Relaxed point defects in CdSb2O6 (Pnma)

Each is one defect in a periodic cell, named by the atoms that it adds and removes. Nearby atoms may have rearranged, and its site needn't be the most stable one. Unless it was free, the lattice is the bulk crystal's, which may come from another functional.

O in place of one Sb atom (Cd8O49Sb15, charge +1), loosely relaxed in r2SCAN+rVV10:
72
Lattice="0 7.4059 -5.3059 0 7.4059 5.3059 10.9873 0 0" pbc="T T T"
Sb 1.519 7.33 -5.058
O 7.775 7.876 -4.61
O 10.752 7.737 -4.08
O 5.167 7.829 -3.758
O 6.782 5.582 -3.565
O 2.299 7.931 -3.338
O 3.861 5.537 -3.071
Sb 6.979 7.41 -2.874
Cd 10.522 5.549 -2.85
Sb 3.981 3.682 -2.409
Cd 0.449 9.158 -2.403
Sb 3.923 11.234 -2.414
Sb 3.831 7.339 -2.318
O 7.061 9.276 -2.216
O 8.704 4.168 -2.015
O 8.681 11.567 -1.983
O 8.585 6.908 -1.934
O 5.723 4.071 -1.417
O 5.636 7.19 -1.365
O 3.611 9.377 -1.397
O 5.678 11.396 -1.417
O 0.172 7.021 -1.287
O 0.284 11.397 -1.264
O 0.25 4.016 -1.246
O 9.665 1.816 -0.938
O 9.686 9.231 -0.944
O 2.23 9.386 -0.846
O 3.135 4.187 -0.697
O 3.188 11.847 -0.717
O 1.593 1.755 -0.479
O 3.249 6.842 -0.536
Sb 9.449 3.641 -0.276
Sb 9.496 11.048 -0.266
Cd 5.941 1.841 -0.207
Sb 9.512 7.38 -0.247
Cd 6.013 9.269 -0.157
Sb 1.545 3.553 0.164
Cd 5.073 5.586 0.211
Sb 1.627 11.18 0.21
Cd 5.066 13.019 0.216
O 9.372 5.48 0.386
O 1.521 6.845 0.443
O 9.408 12.91 0.423
O 7.801 3.186 0.674
O 7.827 7.858 0.669
O 7.844 10.627 0.674
O 1.424 5.696 0.944
O 1.34 12.944 0.985
O 10.888 10.656 1.142
O 10.822 3.388 1.215
O 10.604 7.608 1.347
O 5.279 7.788 1.437
O 5.293 10.788 1.417
O 5.222 3.325 1.472
O 6.797 5.543 1.735
O 2.32 3.314 1.925
O 2.406 10.577 1.886
O 2.299 7.943 1.972
O 3.849 5.629 2.182
Sb 7.029 3.72 2.397
Sb 7.018 7.402 2.392
Sb 7.044 11.142 2.392
Cd 10.415 5.553 2.453
Cd 0.46 9.107 2.747
Sb 3.927 7.486 2.895
O 7.106 9.274 3.062
O 8.593 6.871 3.39
O 4.158 9.295 3.626
O 5.687 7.084 3.878
O 0.193 6.991 4.097
O 3.193 6.979 4.66
Sb 9.427 7.398 5.074

O in place of one Sb atom (Cd8O49Sb15, charge +3, atomic moments summing to 1.6 μB), loosely relaxed in r2SCAN+rVV10:
72
Lattice="0 7.4059 -5.3059 0 7.4059 5.3059 10.9873 0 0" pbc="T T T"
Sb 1.532 7.316 -5.051
O 7.794 7.885 -4.648
O 10.766 7.698 -4.071
O 5.18 7.842 -3.825
O 6.79 5.581 -3.587
O 2.31 7.939 -3.355
O 3.862 5.534 -3.097
Cd 10.516 5.407 -2.941
Sb 6.962 7.424 -2.935
Cd 0.487 9.219 -2.457
Sb 4.003 3.705 -2.384
Sb 3.874 7.355 -2.397
Sb 3.923 11.275 -2.419
O 7.069 9.271 -2.232
O 8.714 4.173 -2.002
O 8.574 6.872 -2.028
O 8.668 11.508 -1.954
O 0.091 7.004 -1.461
O 5.738 4.109 -1.407
O 5.638 7.21 -1.401
O 3.619 9.341 -1.405
O 5.673 11.396 -1.417
O 0.255 4.045 -1.223
O 0.277 11.312 -1.236
O 9.689 1.816 -0.936
O 9.734 9.167 -0.914
O 2.232 9.334 -0.845
O 3.105 4.311 -0.706
O 3.085 6.74 -0.689
O 3.192 11.813 -0.704
O 1.626 1.784 -0.439
Sb 9.391 7.333 -0.352
Sb 9.454 3.637 -0.27
Cd 5.982 1.892 -0.201
Cd 5.985 9.286 -0.17
Sb 9.492 10.993 -0.243
Sb 1.544 3.591 0.19
Cd 5.102 5.639 0.227
Sb 1.64 11.126 0.214
Cd 5.085 12.979 0.209
O 9.415 5.513 0.391
O 9.424 12.882 0.373
O 1.021 6.903 0.629
O 7.806 3.218 0.676
O 7.89 7.891 0.709
O 7.845 10.604 0.687
O 1.35 12.901 0.965
O 10.8 3.37 1.219
O 1.182 5.702 1.164
O 10.865 7.528 1.208
O 10.893 10.592 1.176
O 5.297 10.782 1.433
O 5.209 3.373 1.461
O 5.31 7.799 1.458
O 6.83 5.559 1.75
O 2.431 10.509 1.909
O 2.303 3.351 1.954
O 2.418 8.142 1.97
O 3.8 5.693 2.19
Sb 7.016 3.719 2.402
Sb 7.051 7.41 2.421
Sb 7.05 11.151 2.397
Cd 10.332 5.441 2.563
Cd 0.463 9.175 2.861
Sb 4 7.521 2.967
O 7.126 9.283 3.074
O 8.678 6.901 3.34
O 4.182 9.335 3.695
O 5.736 7.087 3.906
O 0.23 7.015 4.072
O 3.208 6.967 4.669
Sb 9.451 7.39 5.072

O in place of one Sb atom (Cd8O49Sb15, charge -1, atomic moments summing to 1.7 μB), loosely relaxed in r2SCAN+rVV10:
72
Lattice="0 7.4059 -5.3059 0 7.4059 5.3059 10.9873 0 0" pbc="T T T"
Sb 1.537 7.374 -5.041
O 7.822 7.912 -4.619
O 10.764 7.775 -4.076
O 5.259 7.755 -3.85
O 6.85 5.562 -3.61
O 2.343 7.933 -3.343
O 3.905 5.536 -3.098
Sb 7.045 7.397 -2.898
Cd 10.503 5.595 -2.823
Sb 3.977 3.689 -2.409
Cd 0.498 9.16 -2.385
Sb 3.969 11.104 -2.405
Sb 3.945 7.396 -2.342
O 7.109 9.286 -2.264
O 8.685 4.176 -2.017
O 8.677 6.955 -1.96
O 8.677 11.583 -2.006
O 4.096 9.284 -1.696
O 5.731 4.05 -1.438
O 5.784 7.091 -1.425
O 5.728 11.461 -1.441
O 0.261 4.042 -1.237
O 0.185 7.028 -1.216
O 0.235 11.509 -1.232
O 9.684 1.837 -0.971
O 9.73 9.274 -0.915
O 3.154 4.178 -0.678
O 3.182 11.618 -0.674
O 3.374 6.896 -0.61
O 1.616 1.789 -0.478
O 1.615 9.326 -0.389
Sb 9.468 3.658 -0.291
Sb 9.47 11.101 -0.27
Cd 5.941 1.833 -0.225
Sb 9.512 7.423 -0.199
Cd 5.932 9.238 -0.233
Sb 1.547 3.597 0.195
Cd 5.016 5.591 0.203
Cd 5.069 12.992 0.202
Sb 1.538 11.224 0.275
O 9.358 5.491 0.368
O 9.386 12.963 0.419
O 1.48 6.789 0.479
O 7.825 3.193 0.649
O 7.743 7.86 0.595
O 7.829 10.619 0.645
O 1.311 5.623 0.989
O 1.342 12.995 1.026
O 10.809 3.363 1.213
O 10.785 10.784 1.22
O 5.263 3.36 1.405
O 5.249 7.764 1.431
O 5.284 10.762 1.403
O 10.363 7.685 1.481
O 6.818 5.556 1.691
O 2.313 3.267 1.954
O 2.263 7.842 2.033
O 2.353 10.617 1.953
O 3.85 5.548 2.249
Sb 7.029 3.73 2.363
Cd 10.382 5.604 2.447
Sb 7.012 7.405 2.354
Sb 7.036 11.133 2.366
Cd 0.495 9.11 2.695
Sb 3.913 7.437 2.895
O 7.116 9.268 3.039
O 8.534 6.862 3.428
O 4.156 9.275 3.604
O 5.69 7.082 3.857
O 0.211 7.015 4.116
O 3.183 6.907 4.667
Sb 9.448 7.43 5.052

O in place of one Sb atom (Cd8O49Sb15, charge -3), loosely relaxed in r2SCAN+rVV10:
72
Lattice="0 7.4059 -5.3059 0 7.4059 5.3059 10.9873 0 0" pbc="T T T"
Sb 1.529 7.36 -5.018
O 7.805 7.92 -4.606
O 10.754 7.789 -4.086
O 5.224 7.758 -3.824
O 6.793 5.573 -3.61
O 2.307 7.878 -3.27
O 3.878 5.556 -3.01
Cd 10.502 5.538 -2.861
Sb 6.989 7.403 -2.892
Sb 3.975 3.677 -2.39
Sb 3.974 11.1 -2.353
Sb 3.914 7.411 -2.292
Cd 0.503 9.146 -2.289
O 7.085 9.282 -2.268
O 8.678 4.174 -2.003
O 8.666 11.616 -2.02
O 8.516 6.898 -1.897
O 4.182 9.269 -1.684
O 5.752 4.071 -1.435
O 10.986 7.046 -1.387
O 5.706 7.077 -1.393
O 5.756 11.451 -1.416
O 0.185 11.6 -1.25
O 0.261 3.981 -1.248
O 9.67 1.844 -0.961
O 9.596 9.301 -0.937
O 3.214 4.149 -0.656
O 3.217 11.698 -0.657
O 3.329 6.92 -0.47
O 1.647 1.8 -0.4
O 1.625 9.383 -0.437
Sb 9.489 3.669 -0.277
O 1.712 6.46 -0.337
Sb 9.468 11.131 -0.292
Cd 5.962 1.833 -0.21
Sb 9.495 7.439 -0.226
Cd 5.964 9.249 -0.201
Sb 1.561 3.631 0.227
Sb 1.542 11.119 0.223
Cd 5.021 12.997 0.22
Cd 5.028 5.546 0.252
O 9.374 5.499 0.378
O 9.321 12.986 0.431
O 7.822 3.208 0.649
O 7.725 7.864 0.617
O 7.813 10.657 0.647
O 1.515 5.607 0.743
O 1.344 12.945 0.969
O 10.807 3.382 1.24
O 10.734 10.829 1.225
O 5.27 3.354 1.43
O 10.366 7.701 1.443
O 5.275 10.785 1.415
O 5.23 7.775 1.454
O 6.814 5.558 1.697
O 2.341 3.253 1.992
O 2.354 10.639 1.982
O 2.193 7.735 2.228
O 3.933 5.538 2.301
Sb 7.038 3.734 2.375
Cd 10.627 5.677 2.355
Sb 6.992 7.407 2.37
Sb 7.039 11.149 2.373
Cd 0.547 9.115 2.65
Sb 3.869 7.449 2.936
O 7.116 9.281 3.034
O 8.522 6.876 3.43
O 4.224 9.287 3.628
O 5.692 7.09 3.88
O 0.201 7.037 4.129
O 3.247 6.971 4.785
Sb 9.441 7.438 5.052

O in place of one Sb atom (Cd8O49Sb15, charge -5), loosely relaxed in r2SCAN+rVV10:
72
Lattice="0 7.4059 -5.3059 0 7.4059 5.3059 10.9873 0 0" pbc="T T T"
Sb 1.607 7.392 -5.24
O 7.753 7.909 -4.612
O 10.784 7.751 -4.123
O 5.226 7.768 -3.801
O 6.757 5.561 -3.607
O 2.322 7.83 -3.374
O 3.861 5.564 -2.963
Cd 10.597 5.6 -2.874
Sb 6.99 7.384 -2.879
Sb 3.923 3.672 -2.422
Cd 0.473 9.092 -2.396
Sb 3.96 11.077 -2.388
Sb 3.883 7.445 -2.292
O 7.084 9.269 -2.271
O 8.636 4.187 -2.007
O 8.591 6.934 -1.964
O 8.607 11.612 -2.019
O 4.202 9.274 -1.643
O 5.74 11.445 -1.456
O 5.718 4.01 -1.45
O 5.718 7.049 -1.403
O 0.214 3.966 -1.275
O 0.115 7.05 -1.338
O 0.133 11.632 -1.281
O 9.594 1.827 -0.983
O 9.597 9.311 -0.954
O 3.186 4.11 -0.687
O 3.2 11.727 -0.719
O 1.562 9.444 -0.565
O 1.597 1.891 -0.389
O 3.241 6.835 -0.449
Cd 5.857 1.744 -0.284
Sb 9.47 3.664 -0.283
Sb 9.447 11.145 -0.319
Sb 9.579 7.433 -0.245
Cd 6.003 9.239 -0.204
Sb 1.512 11.155 0.142
Cd 5.04 5.497 0.186
Cd 5.023 13.023 0.176
Sb 1.507 3.734 0.306
O 9.356 5.503 0.369
O 9.256 12.967 0.473
O 7.787 3.186 0.611
O 7.774 7.821 0.569
O 7.799 10.639 0.637
O 2.948 7.721 0.66
O 1.391 12.98 0.857
O 1.416 5.463 0.951
O 10.703 3.245 1.22
O 10.732 10.875 1.196
O 5.26 3.298 1.403
O 5.341 7.745 1.379
O 5.247 10.815 1.379
O 10.318 7.805 1.464
O 6.812 5.519 1.647
O 2.336 10.61 1.888
O 2.405 3.082 1.967
O 3.958 5.501 2.221
Sb 7.021 3.708 2.337
Cd 10.793 5.764 2.304
Sb 7.03 7.372 2.333
Sb 7.015 11.132 2.359
Sb 3.786 7.421 2.698
Cd 0.444 9.236 2.692
O 1.916 7.615 2.916
O 7.104 9.269 2.992
O 4.182 9.243 3.448
O 8.493 6.845 3.455
O 5.689 7.085 3.784
O 0.064 6.971 4.164
O 3.424 7.013 4.771
Sb 9.406 7.425 5.084

O in place of one Sb atom (Cd8O49Sb15, charge +2, atomic moments summing to 0.8 μB), loosely relaxed in r2SCAN+rVV10:
72
Lattice="0 7.4059 -5.3059 0 7.4059 5.3059 10.9873 0 0" pbc="T T T"
Sb 1.536 7.372 -5.07
O 7.798 7.875 -4.648
O 10.765 7.727 -4.093
O 5.186 7.842 -3.822
O 6.779 5.579 -3.589
O 2.313 7.937 -3.351
O 3.869 5.542 -3.102
Cd 10.541 5.49 -2.909
Sb 6.975 7.418 -2.929
Sb 3.982 3.706 -2.387
Sb 3.875 7.355 -2.39
Cd 0.464 9.162 -2.418
Sb 3.92 11.251 -2.419
O 7.074 9.271 -2.236
O 8.695 4.172 -2.013
O 8.562 6.875 -2
O 8.661 11.526 -1.952
O 5.721 4.098 -1.409
O 0.118 7.003 -1.375
O 5.645 7.211 -1.406
O 3.622 9.327 -1.391
O 5.674 11.385 -1.416
O 0.225 4.044 -1.23
O 0.276 11.333 -1.242
O 9.659 1.813 -0.97
O 9.709 9.185 -0.903
O 2.236 9.334 -0.816
O 3.097 4.316 -0.712
O 3.121 6.721 -0.673
O 3.196 11.82 -0.711
O 1.625 1.843 -0.426
Sb 9.435 3.63 -0.278
Sb 9.458 7.317 -0.345
Cd 5.969 1.876 -0.208
Cd 6.016 9.28 -0.168
Sb 9.491 11.009 -0.241
Sb 1.507 3.682 0.221
Cd 5.111 5.624 0.216
Sb 1.632 11.163 0.215
Cd 5.084 12.982 0.204
O 9.356 5.487 0.396
O 9.429 12.894 0.387
O 1.064 6.884 0.629
O 7.782 3.198 0.666
O 7.925 7.88 0.713
O 7.833 10.613 0.68
O 1.35 12.947 0.941
O 10.762 3.328 1.217
O 1.22 5.628 1.187
O 10.868 7.487 1.227
O 10.891 10.618 1.172
O 5.316 7.791 1.442
O 5.286 10.777 1.436
O 5.21 3.35 1.464
O 6.818 5.552 1.748
O 2.407 10.56 1.91
O 2.309 3.324 1.955
O 2.412 8.118 1.963
O 3.859 5.669 2.196
Sb 7.018 3.717 2.396
Sb 7.057 7.405 2.406
Sb 7.037 11.149 2.395
Cd 10.357 5.435 2.526
Cd 0.48 9.183 2.845
Sb 4.004 7.5 2.945
O 7.113 9.276 3.065
O 8.667 6.879 3.343
O 4.17 9.322 3.66
O 5.74 7.087 3.901
O 0.235 7.036 4.062
O 3.212 6.983 4.66
Sb 9.456 7.394 5.059

O in place of one Sb atom (Cd8O49Sb15, charge -2, atomic moments summing to 0.9 μB), loosely relaxed in r2SCAN+rVV10:
72
Lattice="0 7.4059 -5.3059 0 7.4059 5.3059 10.9873 0 0" pbc="T T T"
Sb 1.517 7.354 -5.027
O 7.806 7.922 -4.589
O 10.753 7.794 -4.071
O 5.244 7.76 -3.841
O 6.79 5.577 -3.584
O 2.296 7.897 -3.283
O 3.854 5.566 -2.981
Cd 10.507 5.53 -2.864
Sb 7 7.398 -2.876
Sb 3.98 3.67 -2.382
Sb 3.925 7.437 -2.363
Cd 0.497 9.223 -2.307
Sb 3.977 11.104 -2.346
O 7.075 9.266 -2.243
O 8.685 4.179 -2
O 8.668 11.608 -2.004
O 8.549 6.902 -1.88
O 4.153 9.257 -1.672
O 5.756 4.069 -1.423
O 0.015 7.107 -1.399
O 5.65 7.07 -1.384
O 5.754 11.438 -1.405
O 0.276 3.999 -1.238
O 0.181 11.598 -1.237
O 9.678 1.851 -0.951
O 9.592 9.3 -0.922
O 3.251 4.126 -0.624
O 1.849 6.269 -0.587
O 3.219 11.69 -0.649
O 3.142 6.955 -0.495
O 1.642 1.797 -0.406
O 1.601 9.378 -0.429
Sb 9.493 3.674 -0.277
Sb 9.467 11.136 -0.269
Cd 5.972 1.838 -0.214
Sb 9.478 7.46 -0.191
Cd 5.958 9.261 -0.185
Sb 1.575 3.621 0.225
Sb 1.542 11.119 0.235
Cd 5.026 12.988 0.222
Cd 5.052 5.537 0.263
O 9.392 5.512 0.361
O 9.319 12.993 0.443
O 1.58 5.67 0.625
O 7.71 7.862 0.626
O 7.842 3.206 0.669
O 7.81 10.658 0.658
O 1.343 12.947 0.98
O 10.828 3.424 1.243
O 10.736 10.826 1.241
O 5.275 3.339 1.444
O 10.394 7.681 1.45
O 5.217 7.752 1.437
O 5.274 10.798 1.423
O 6.827 5.548 1.706
O 2.334 3.28 1.996
O 2.352 10.646 1.999
O 2.206 7.73 2.184
O 3.934 5.532 2.289
Sb 7.041 3.725 2.389
Cd 10.536 5.656 2.389
Sb 6.98 7.398 2.381
Sb 7.043 11.147 2.385
Cd 0.564 9.105 2.652
Sb 3.865 7.441 2.937
O 7.111 9.275 3.035
O 8.524 6.88 3.433
O 4.227 9.278 3.624
O 5.682 7.083 3.88
O 0.192 7.039 4.128
O 3.236 6.963 4.781
Sb 9.436 7.445 5.06

O in place of one Sb atom (Cd8O49Sb15, charge -4, atomic moments summing to 0.9 μB), loosely relaxed in r2SCAN+rVV10:
72
Lattice="0 7.4059 -5.3059 0 7.4059 5.3059 10.9873 0 0" pbc="T T T"
Sb 1.531 7.4 -5.107
O 7.797 7.907 -4.596
O 10.748 7.752 -4.108
O 5.27 7.747 -3.881
O 6.782 5.556 -3.612
O 2.288 7.86 -3.343
O 3.88 5.545 -3.042
Sb 7.008 7.377 -2.881
Cd 10.552 5.581 -2.835
Sb 3.954 3.671 -2.396
Sb 3.931 7.44 -2.436
Sb 3.949 11.086 -2.399
Cd 0.464 9.114 -2.34
O 7.064 9.261 -2.272
O 8.649 4.166 -2
O 8.629 11.597 -2.02
O 8.562 6.9 -1.919
O 4.222 9.26 -1.762
O 5.741 4.054 -1.451
O 5.667 7.045 -1.419
O 5.729 11.436 -1.443
O 0.218 3.946 -1.272
O 0.087 7.06 -1.331
O 0.174 11.582 -1.266
O 9.595 1.818 -0.986
O 9.584 9.293 -0.937
O 3.197 4.175 -0.685
O 3.044 6.916 -0.696
O 3.2 11.67 -0.693
O 1.623 1.866 -0.4
O 1.537 9.382 -0.439
Sb 9.478 3.65 -0.271
Sb 9.457 11.126 -0.308
Cd 5.973 1.818 -0.245
Sb 9.556 7.42 -0.218
Cd 5.94 9.223 -0.211
Cd 4.976 5.533 0.216
O 3.118 7.959 0.199
Sb 1.517 11.142 0.202
Cd 5.042 12.958 0.187
Sb 1.511 3.732 0.292
O 9.352 5.487 0.388
O 9.3 12.965 0.442
O 7.788 3.191 0.628
O 7.709 7.819 0.569
O 7.798 10.639 0.634
O 1.424 5.477 0.907
O 1.353 12.967 0.914
O 10.722 3.236 1.226
O 10.729 10.856 1.218
O 5.259 3.343 1.398
O 5.218 7.731 1.44
O 5.261 10.77 1.402
O 10.273 7.781 1.502
O 6.782 5.531 1.668
O 2.364 10.605 1.93
O 2.375 3.102 1.979
O 3.934 5.534 2.269
Cd 10.825 5.73 2.302
Sb 7.002 7.373 2.336
Sb 7.022 3.716 2.356
Sb 7.033 11.128 2.36
O 2.056 7.666 2.587
Cd 0.479 9.196 2.696
Sb 3.855 7.422 2.946
O 7.095 9.255 2.995
O 8.469 6.828 3.454
O 4.224 9.273 3.591
O 5.694 7.074 3.854
O 0.143 7.021 4.128
O 3.313 6.97 4.834
Sb 9.417 7.415 5.049

Cd in place of one O atom (Cd9O47Sb16, charge +2), loosely relaxed in r2SCAN+rVV10:
72
Lattice="0 7.4059 -5.3059 0 7.4059 5.3059 10.9873 0 0" pbc="T T T"
Sb 1.661 7.385 -4.991
O 7.988 7.898 -4.558
O 5.306 7.721 -3.968
O 10.828 7.767 -4.027
O 6.886 5.505 -3.662
O 3.95 5.491 -3.083
Cd 9.3 9.246 -3.115
Cd 10.559 5.557 -2.869
Sb 6.957 7.295 -2.931
Sb 3.847 7.418 -2.526
Sb 4.026 3.65 -2.377
Sb 3.984 11.095 -2.391
Cd 0.945 9.211 -2.276
O 7.135 9.246 -2.333
O 8.696 4.221 -2.04
O 8.702 7.014 -2.024
O 8.736 11.466 -2.039
O 4.159 9.253 -1.765
O 5.642 7.07 -1.487
O 5.805 4.018 -1.44
O 5.748 11.434 -1.418
O 0.29 4.033 -1.253
O 0.316 7.084 -1.231
O 0.308 11.413 -1.209
O 9.72 1.827 -0.954
O 9.792 9.237 -0.927
O 3.236 4.181 -0.656
O 3.168 6.899 -0.709
O 3.184 11.588 -0.672
O 1.686 1.835 -0.396
Sb 9.503 3.702 -0.357
Cd 5.92 9.206 -0.262
Cd 6.003 1.848 -0.228
Sb 9.514 7.395 -0.25
O 1.724 9.236 -0.249
Sb 9.52 11.081 -0.246
Sb 1.588 3.702 0.231
Cd 5.035 5.58 0.166
Cd 5.07 12.922 0.2
Sb 1.6 7.332 0.329
Sb 1.592 11.136 0.336
O 9.433 5.533 0.358
O 9.436 12.947 0.377
O 7.864 7.89 0.626
O 7.863 10.59 0.616
O 7.942 3.176 0.718
O 1.379 5.491 0.985
O 1.386 12.973 1.031
O 10.773 3.326 1.199
O 10.804 7.689 1.251
O 10.796 10.768 1.256
O 5.292 3.381 1.403
O 5.307 7.731 1.414
O 5.31 10.704 1.411
O 6.885 5.569 1.638
O 2.397 3.083 1.927
O 2.362 7.837 2.048
O 2.355 10.601 2.048
O 3.916 5.537 2.244
Sb 7.065 11.078 2.34
Sb 6.995 3.787 2.372
Cd 10.599 5.513 2.443
Sb 7.085 7.389 2.355
Sb 4.035 7.408 2.931
Cd 0.536 9.221 2.863
O 7.208 9.235 3.051
O 8.726 6.846 3.28
O 4.221 9.232 3.623
O 5.816 7.036 3.859
O 0.343 7.035 4.132
O 3.262 6.875 4.651
Sb 9.542 7.368 4.969

Cd in place of one O atom (Cd9O47Sb16, charge +4), loosely relaxed in r2SCAN+rVV10:
72
Lattice="0 7.4059 -5.3059 0 7.4059 5.3059 10.9873 0 0" pbc="T T T"
Sb 1.532 7.359 -4.98
O 7.799 7.909 -4.672
O 10.769 7.781 -4.082
O 5.246 7.737 -3.918
O 6.834 5.552 -3.632
O 2.361 8.032 -3.357
O 3.826 5.55 -3.101
Sb 7.014 7.38 -2.959
Cd 10.481 5.552 -2.883
Cd 0.345 9.344 -2.508
Sb 3.972 3.698 -2.424
Sb 3.972 7.403 -2.425
Sb 4.042 11.025 -2.404
O 7.102 9.243 -2.281
O 8.694 4.164 -2.071
O 8.693 6.942 -2.072
O 8.649 11.545 -1.969
O 4.122 9.229 -1.695
O 5.71 4.044 -1.449
O 5.709 7.056 -1.449
O 5.734 11.431 -1.44
O 0.272 4.061 -1.268
O 0.27 7.046 -1.269
O 0.242 11.514 -1.218
O 9.721 1.837 -0.935
O 9.72 9.268 -0.937
O 3.073 11.65 -0.781
O 3.142 4.225 -0.673
O 3.136 6.874 -0.678
O 1.625 1.728 -0.527
O 1.628 9.378 -0.527
Sb 9.438 3.677 -0.352
Sb 9.437 7.429 -0.353
Cd 5.982 1.852 -0.244
Cd 5.982 9.252 -0.243
Sb 9.438 11.091 -0.239
Sb 1.558 3.496 0.103
Sb 1.556 7.609 0.101
Cd 5.134 5.55 0.201
O 9.361 5.553 0.247
Cd 5.091 12.957 0.188
Sb 1.532 11.152 0.326
O 9.382 12.958 0.4
O 7.857 7.891 0.65
O 7.8 10.6 0.634
O 7.857 3.214 0.65
O 1.349 12.958 1.032
O 10.829 3.53 1.178
O 10.827 7.579 1.175
O 10.768 10.73 1.224
O 5.273 3.359 1.376
O 5.272 7.743 1.377
O 5.247 10.77 1.388
O 6.883 5.552 1.714
O 2.26 3.501 1.944
O 2.258 7.596 1.941
O 2.361 10.477 1.951
O 3.87 5.549 2.266
Cd 10.002 5.555 2.338
Sb 7.015 11.129 2.348
Sb 7.034 3.694 2.361
Sb 7.036 7.409 2.361
Cd 0.344 9.169 2.798
Sb 4.038 7.479 2.9
Cd 1.691 5.552 3.027
O 7.102 9.266 3.024
O 8.649 6.966 3.338
O 4.12 9.276 3.61
O 5.733 7.078 3.862
O 0.241 6.996 4.087
O 3.069 6.858 4.522
Sb 9.438 7.42 5.067

Cd in place of one O atom (Cd9O47Sb16, charge +3, atomic moments summing to 0.7 μB), loosely relaxed in r2SCAN+rVV10:
72
Lattice="0 7.4059 -5.3059 0 7.4059 5.3059 10.9873 0 0" pbc="T T T"
Sb 1.534 7.397 -4.98
O 7.802 7.905 -4.69
O 10.76 7.779 -4.083
O 5.245 7.745 -3.922
O 6.828 5.551 -3.659
O 2.355 8.002 -3.326
O 3.839 5.55 -3.106
Sb 7.017 7.378 -2.976
Cd 10.496 5.552 -2.899
Cd 0.404 9.326 -2.484
Sb 3.983 3.701 -2.414
Sb 3.982 7.4 -2.414
Sb 4.038 11.019 -2.396
O 7.103 9.245 -2.298
O 8.684 4.162 -2.088
O 8.686 6.943 -2.089
O 8.651 11.559 -1.982
O 4.141 9.226 -1.687
O 5.735 4.051 -1.46
O 5.735 7.051 -1.46
O 5.74 11.432 -1.444
O 0.24 4.054 -1.292
O 0.242 7.052 -1.293
O 0.259 11.485 -1.223
O 9.703 1.833 -0.963
O 9.705 9.271 -0.962
O 3.083 11.634 -0.76
O 3.192 4.22 -0.672
O 3.19 6.883 -0.671
O 1.616 1.823 -0.432
Sb 9.432 3.671 -0.365
Sb 9.432 7.433 -0.366
O 1.616 9.284 -0.434
Sb 9.449 11.088 -0.256
Cd 5.991 1.86 -0.249
Cd 5.989 9.243 -0.249
Sb 1.54 3.653 0.149
Sb 1.539 7.455 0.148
Cd 5.109 5.55 0.198
O 9.322 5.552 0.216
Cd 5.061 12.957 0.182
Sb 1.536 11.115 0.327
O 9.389 12.958 0.379
O 7.837 3.215 0.631
O 7.837 7.889 0.631
O 7.803 10.604 0.615
O 1.346 12.959 0.984
O 10.765 3.508 1.193
O 10.765 7.599 1.191
O 10.761 10.732 1.224
O 5.27 3.36 1.381
O 5.269 7.742 1.38
O 5.246 10.763 1.384
O 6.869 5.551 1.706
O 2.261 3.446 2.004
O 2.26 7.655 2.003
O 2.357 10.506 1.98
O 3.862 5.551 2.281
Cd 10.019 5.555 2.293
Sb 7.016 11.13 2.329
Sb 7.037 3.696 2.353
Sb 7.036 7.406 2.352
Cd 0.406 9.185 2.824
Sb 4.037 7.489 2.909
Cd 1.682 5.552 3.004
O 7.103 9.263 3.007
O 8.648 6.95 3.327
O 4.143 9.281 3.62
O 5.739 7.075 3.861
O 0.258 7.028 4.082
O 3.079 6.877 4.543
Sb 9.449 7.422 5.05

Cd in place of one O atom (Cd9O47Sb16, charge +1, atomic moments summing to 0.9 μB), loosely relaxed in r2SCAN+rVV10:
72
Lattice="0 7.4059 -5.3059 0 7.4059 5.3059 10.9873 0 0" pbc="T T T"
Sb 1.663 7.425 -4.96
O 7.944 7.894 -4.585
O 5.317 7.723 -3.959
O 10.715 7.758 -4.026
O 6.88 5.497 -3.661
O 3.964 5.468 -3.056
Cd 9.295 9.247 -3.126
Cd 10.548 5.567 -2.895
Sb 6.954 7.294 -2.938
Sb 3.838 7.432 -2.476
Sb 4.027 3.638 -2.379
Sb 3.995 11.093 -2.375
Cd 0.962 9.181 -2.317
O 7.146 9.252 -2.329
O 8.693 4.227 -2.043
O 8.694 7.003 -2.02
O 8.739 11.464 -2.048
O 4.209 9.289 -1.703
O 5.661 7.07 -1.474
O 5.816 4 -1.434
O 5.766 11.471 -1.414
O 0.278 4.079 -1.26
O 0.328 7.079 -1.229
O 0.306 11.399 -1.222
O 9.701 1.84 -0.968
O 9.791 9.229 -0.938
O 3.253 4.185 -0.653
O 3.18 11.597 -0.667
O 3.217 6.9 -0.612
O 1.653 1.89 -0.469
Sb 9.51 3.709 -0.361
Sb 9.523 7.392 -0.256
O 1.718 9.234 -0.267
Cd 5.95 9.211 -0.252
Sb 9.524 11.072 -0.255
Cd 6.015 1.835 -0.224
Sb 1.591 3.711 0.216
Cd 5.042 5.567 0.166
Cd 5.042 12.941 0.217
Sb 1.61 7.335 0.336
Sb 1.586 11.132 0.336
O 9.429 5.538 0.368
O 9.407 12.933 0.354
O 7.871 7.886 0.625
O 7.868 10.58 0.615
O 7.944 3.183 0.716
O 1.376 5.491 0.992
O 1.36 12.949 1.014
O 10.778 3.332 1.193
O 10.807 7.69 1.249
O 10.785 10.745 1.249
O 5.297 3.372 1.411
O 5.311 7.729 1.418
O 5.318 10.69 1.411
O 6.887 5.566 1.628
O 2.416 3.086 1.917
O 2.359 10.575 2.041
O 2.362 7.837 2.057
O 3.922 5.527 2.241
Sb 7.064 11.075 2.339
Sb 6.994 3.789 2.374
Sb 7.082 7.385 2.352
Cd 10.612 5.518 2.455
Sb 4.035 7.397 2.934
Cd 0.521 9.221 2.859
O 7.213 9.229 3.044
O 8.731 6.849 3.264
O 4.234 9.224 3.623
O 5.824 7.028 3.857
O 0.33 7.048 4.141
O 3.257 6.868 4.63
Sb 9.527 7.373 4.968
